Relaxed surfaces of Ni7Pt3 (Pmm2)

Miller indices refer to the conventional cell with roughly a = 2.6 Å, b = 3.6 Å, c = 13.3 Å. A slab's termination, or an adsorbate's site, needn't be the most stable one. Unless it was free, the lattice is the bulk crystal's, which may come from another functional.

A (110) slab (35 Ni and 15 Pt atoms, net moment 35.2 μB), relaxed in r2SCAN:
50
Lattice="4.3725 0 0 0 13.2564 0 0 0 22.6255" pbc="T T F"
Pt 2.155 6.243 7.038
Ni 4.31 7.651 7.029
Pt 2.151 9.016 6.983
Pt 4.317 10.671 7.009
Ni 2.077 12.001 7.137
Ni 4.256 4.846 7.178
Ni 2.022 1.204 7.316
Ni 4.213 2.406 7.308
Ni 2.048 3.651 7.263
Ni 4.242 13.222 7.254
Ni 2.774 7.641 9.13
Ni 2.755 4.876 9.209
Pt 0.595 6.244 9.202
Pt 0.578 9.007 9.156
Pt 2.76 10.651 9.173
Ni 0.567 11.989 9.212
Ni 0.528 1.191 9.287
Ni 2.714 2.418 9.296
Ni 0.546 3.655 9.276
Ni 2.739 13.226 9.28
Ni 3.393 1.211 11.313
Ni 1.207 2.404 11.313
Ni 3.393 3.665 11.313
Ni 1.207 4.863 11.313
Pt 3.393 6.237 11.313
Ni 1.207 7.65 11.313
Pt 3.393 8.99 11.313
Pt 1.207 10.654 11.313
Ni 3.393 11.994 11.313
Ni 1.207 13.221 11.313
Ni 1.885 1.191 13.338
Ni 4.071 2.418 13.33
Ni 1.867 3.655 13.35
Ni 4.046 13.226 13.345
Ni 4.031 4.876 13.416
Pt 1.818 6.244 13.423
Ni 1.846 11.989 13.413
Ni 4.011 7.641 13.496
Pt 1.835 9.007 13.469
Pt 4.025 10.651 13.452
Ni 0.391 1.204 15.31
Ni 2.573 2.406 15.317
Ni 0.365 3.651 15.362
Ni 2.529 4.846 15.447
Ni 2.543 13.222 15.371
Ni 0.336 12.001 15.488
Pt 0.258 6.243 15.588
Ni 2.476 7.651 15.597
Pt 0.262 9.016 15.642
Pt 2.469 10.671 15.616

A (015) slab (35 Ni and 15 Pt atoms, net moment 35.1 μB), relaxed in r2SCAN with the first 10 atoms held:
50
Lattice="2.6309 0 0 0 21.9239 0 0 0 23.1497" pbc="T T F"
Ni 0 2.648 11.333
Pt 1.315 0.425 11.374
Ni 1.315 4.76 11.44
Ni 0 20.106 11.44
Ni 0 6.892 11.519
Pt 1.315 17.872 11.495
Ni 1.315 8.995 11.637
Ni 0 11.12 11.726
Ni 1.315 13.244 11.816
Pt 0 15.456 11.789
Ni 0 18.959 7.133
Ni 0 14.435 7.235
Pt 1.315 16.746 7.16
Pt 1.315 12.23 7.291
Ni 1.315 21.163 7.281
Ni 0 1.38 7.36
Ni 1.315 3.488 7.468
Pt 0 9.845 7.511
Ni 0 5.596 7.558
Ni 1.315 7.662 7.572
Ni 0 21.787 9.227
Ni 0 17.289 9.312
Pt 1.315 19.549 9.265
Ni 1.315 1.995 9.351
Ni 0 4.125 9.427
Pt 1.315 15.05 9.391
Ni 1.315 6.24 9.529
Ni 0 8.354 9.592
Ni 1.315 10.458 9.679
Pt 0 12.656 9.68
Pt 1.315 3.198 13.487
Ni 0 5.424 13.48
Ni 0 0.953 13.591
Ni 1.315 7.539 13.554
Ni 0 9.644 13.625
Pt 1.315 20.647 13.59
Ni 1.315 11.76 13.73
Ni 0 13.888 13.812
Ni 1.315 16.026 13.917
Pt 0 18.247 13.914
Pt 1.315 6.017 15.621
Ni 0 8.222 15.578
Ni 1.315 10.285 15.6
Pt 1.315 1.567 15.748
Ni 0 3.806 15.665
Ni 0 12.396 15.685
Ni 1.315 14.508 15.805
Ni 0 16.631 15.879
Ni 1.315 18.902 16.001
Pt 0 21.116 15.987

A (001) slab (14 Ni and 6 Pt atoms, net moment 13.8 μB), relaxed in r2SCAN with the first 8 atoms held:
20
Lattice="2.6309 0 0 0 6.9848 0 0 0 27.4764" pbc="T T F"
Ni 1.315 1.746 11.559
Ni 1.315 5.239 11.559
Ni 0 0 12.772
Ni 0 3.492 12.772
Ni 1.315 1.746 13.985
Ni 1.315 5.239 13.985
Ni 0 0 15.163
Ni 0 3.492 15.163
Ni 0 0 7.421
Pt 1.315 1.836 8.504
Pt 1.315 5.149 8.504
Pt 0 0 10.211
Pt 0 3.492 10.196
Ni 1.315 1.763 16.371
Ni 1.315 5.222 16.371
Ni 0 0 17.565
Ni 0 3.492 17.599
Pt 1.315 1.663 18.963
Pt 1.315 5.322 18.963
Ni 0 3.492 20.111

A (013) slab (28 Ni and 12 Pt atoms, net moment 27.7 μB), relaxed in r2SCAN with the first 16 atoms held:
40
Lattice="2.6309 0 0 0 16.8969 0 0 0 24.804" pbc="T T F"
Pt 0 12.836 10.377
Ni 0 6.777 10.715
Pt 1.315 15.249 10.696
Ni 0 0.529 11.201
Ni 1.315 8.784 11.354
Pt 1.315 2.717 11.697
Ni 0 10.818 11.972
Ni 0 4.88 12.214
Ni 1.315 12.853 12.59
Ni 1.315 6.898 12.845
Pt 0 15.002 13.117
Pt 1.315 0.518 13.436
Ni 0 8.943 13.455
Ni 0 2.695 13.941
Ni 1.315 10.95 14.094
Pt 1.315 4.883 14.437
Ni 1.315 8.53 7.221
Ni 1.315 2.684 7.557
Pt 0 10.637 7.565
Pt 1.315 12.99 7.951
Ni 0 4.648 8.079
Ni 0 15.138 8.446
Ni 1.315 6.643 8.641
Pt 1.315 0.46 8.872
Ni 0 8.684 9.271
Ni 0 2.648 9.494
Ni 1.315 10.712 9.844
Ni 1.315 4.732 10.143
Ni 0 13.004 14.671
Ni 0 7.034 14.971
Ni 1.315 15.143 15.285
Ni 1.315 9.073 15.555
Pt 0 0.41 15.992
Pt 1.315 2.742 16.204
Ni 0 11.109 16.166
Ni 0 4.922 16.696
Ni 1.315 13.12 16.726
Pt 1.315 7.069 17.198
Ni 0 15.079 17.231
Ni 0 9.201 17.585
